Relaxed point defects in Pb2TeO5 (C2/c)

Each is one defect in a periodic cell, named by the atoms that it adds and removes. Nearby atoms may have rearranged, and its site needn't be the most stable one. Unless it was free, the lattice is the bulk crystal's, which may come from another functional.

K in place of one Pb atom (KO40Pb15Te8, charge -1), loosely relaxed in r2SCAN:
64
Lattice="4.2027 -5.7617 -6.289 4.2027 5.7617 -6.289 8.9214 0 6.2645" pbc="T T T"
Pb 10.825 -0.111 -9.45
O 6.413 1.727 -8.66
O 7.908 -0.605 -8.621
O 10.556 -1.186 -7.106
O 9.132 2.191 -7.004
Pb 6.322 2.808 -6.374
Te 4.218 -5.753 -6.287
Pb 6.261 -2.92 -6.314
Pb 8.678 0.029 -6.289
Pb 12.863 -0.045 -6.285
Te 10.753 2.85 -6.276
O 5.821 -5.097 -5.455
O 12.388 -2.256 -5.513
O 4.379 -1.693 -5.521
O 5.823 0.637 -5.495
O 11.007 1.144 -5.458
O 4.43 4.057 -5.492
O 16.273 0.716 -4.762
O 9.738 -2.19 -4.704
O 9.762 3.569 -4.675
O 8.481 -4.613 -3.951
O 7.056 -2.266 -3.984
O 15.032 -1.684 -3.991
O 13.585 0.624 -4.025
O 7.07 3.481 -4.002
O 8.481 1.135 -3.949
K 4.429 -2.935 -3.201
Pb 13.146 -2.912 -3.17
Pb 6.555 -0.088 -3.166
Te 15.213 0.033 -3.182
Te 2.115 0.057 -3.157
Te 8.668 2.849 -3.152
Pb 13.206 2.84 -3.173
Pb 4.16 2.957 -3.15
Te 8.658 -2.901 -3.14
Pb 10.744 0.038 -3.139
O 3.757 -0.431 -2.367
O 2.225 1.814 -2.383
O 8.843 4.567 -2.353
O 10.256 -3.536 -2.3
O 8.84 -1.186 -2.343
O 10.261 2.21 -2.301
O 7.559 -3.618 -1.6
O 1.095 -0.679 -1.563
O 14.149 -0.709 -1.621
O 7.579 2.149 -1.599
O 11.54 5.123 -0.861
O 12.948 -4.039 -0.827
O 6.335 -1.205 -0.811
O 11.488 -0.604 -0.838
O 12.932 1.731 -0.844
O 4.926 2.238 -0.807
Pb 4.435 0.027 -0.088
Pb 8.654 -0.074 0.015
Te 13.118 0.018 -0.042
Te 6.556 2.865 -0.009
Pb 11.054 2.942 -0.029
Pb 11.112 -2.795 0.068
O 8.186 -2.264 0.78
O 6.759 1.154 0.787
O 12.055 0.777 1.504
O 10.768 -1.611 2.266
O 9.391 0.693 2.308
Pb 6.525 0.06 3.131

K in place of one Pb atom (KO40Pb15Te8, charge +1), loosely relaxed in r2SCAN:
64
Lattice="4.2027 -5.7617 -6.289 4.2027 5.7617 -6.289 8.9214 0 6.2645" pbc="T T T"
Pb 10.875 -0.131 -9.441
Te 6.293 -0.02 -9.417
O 6.383 1.704 -8.684
O 7.962 -0.556 -8.647
O 5.25 -0.733 -7.832
O 10.618 -1.109 -7.088
O 9.123 2.241 -6.998
Pb 6.365 2.844 -6.399
Pb 6.261 -2.863 -6.323
Te 10.792 -2.832 -6.304
Pb 12.869 0.033 -6.316
Pb 8.703 0.066 -6.295
Te 10.752 2.884 -6.275
O 4.413 4.068 -5.567
O 5.741 -5.054 -5.472
O 12.434 -2.225 -5.518
O 4.383 -1.685 -5.469
O 5.784 0.698 -5.479
O 10.992 1.181 -5.447
O 16.167 0.675 -4.79
O 9.818 -2.159 -4.658
O 3.118 0.782 -4.666
O 9.751 3.63 -4.688
O 8.512 -4.6 -3.991
O 7.104 -2.234 -4.044
O 13.524 0.466 -3.956
O 7.076 3.486 -4.018
O 15.055 -1.796 -3.86
O 8.478 1.145 -3.926
K 4.609 -3.297 -3.296
Pb 12.928 -2.659 -3.217
Pb 6.574 -0.091 -3.225
Te 8.68 2.883 -3.16
Pb 4.266 3.022 -3.188
Te 8.669 -2.885 -3.149
Pb 10.694 0.082 -3.144
Pb 13.174 2.639 -3.096
O 3.251 -1.197 -2.728
O 8.812 -1.161 -2.353
O 8.851 4.606 -2.364
O 10.239 -3.53 -2.256
O 10.294 2.272 -2.327
O 2.621 1.601 -2.125
O 7.528 -3.596 -1.646
O 7.602 2.192 -1.593
O 12.87 -4.018 -0.88
O 12.864 1.699 -0.853
O 11.467 5.136 -0.855
O 6.368 -1.154 -0.795
O 11.48 -0.632 -0.802
O 4.944 2.368 -0.8
Pb 8.555 -0.093 -0.115
Te 13.073 -5.725 -0.032
Pb 11.103 -2.821 0.031
Te 13.112 0.005 -0.02
Pb 11.013 2.948 -0.002
Pb 4.582 0.217 0.072
O 8.201 -2.263 0.774
O 6.723 1.192 0.762
O 9.369 0.883 2.285
O 11.028 -1.642 2.471
Te 10.891 0.223 3.122
Pb 6.59 0.035 3.196
O 9.871 -0.595 4.598
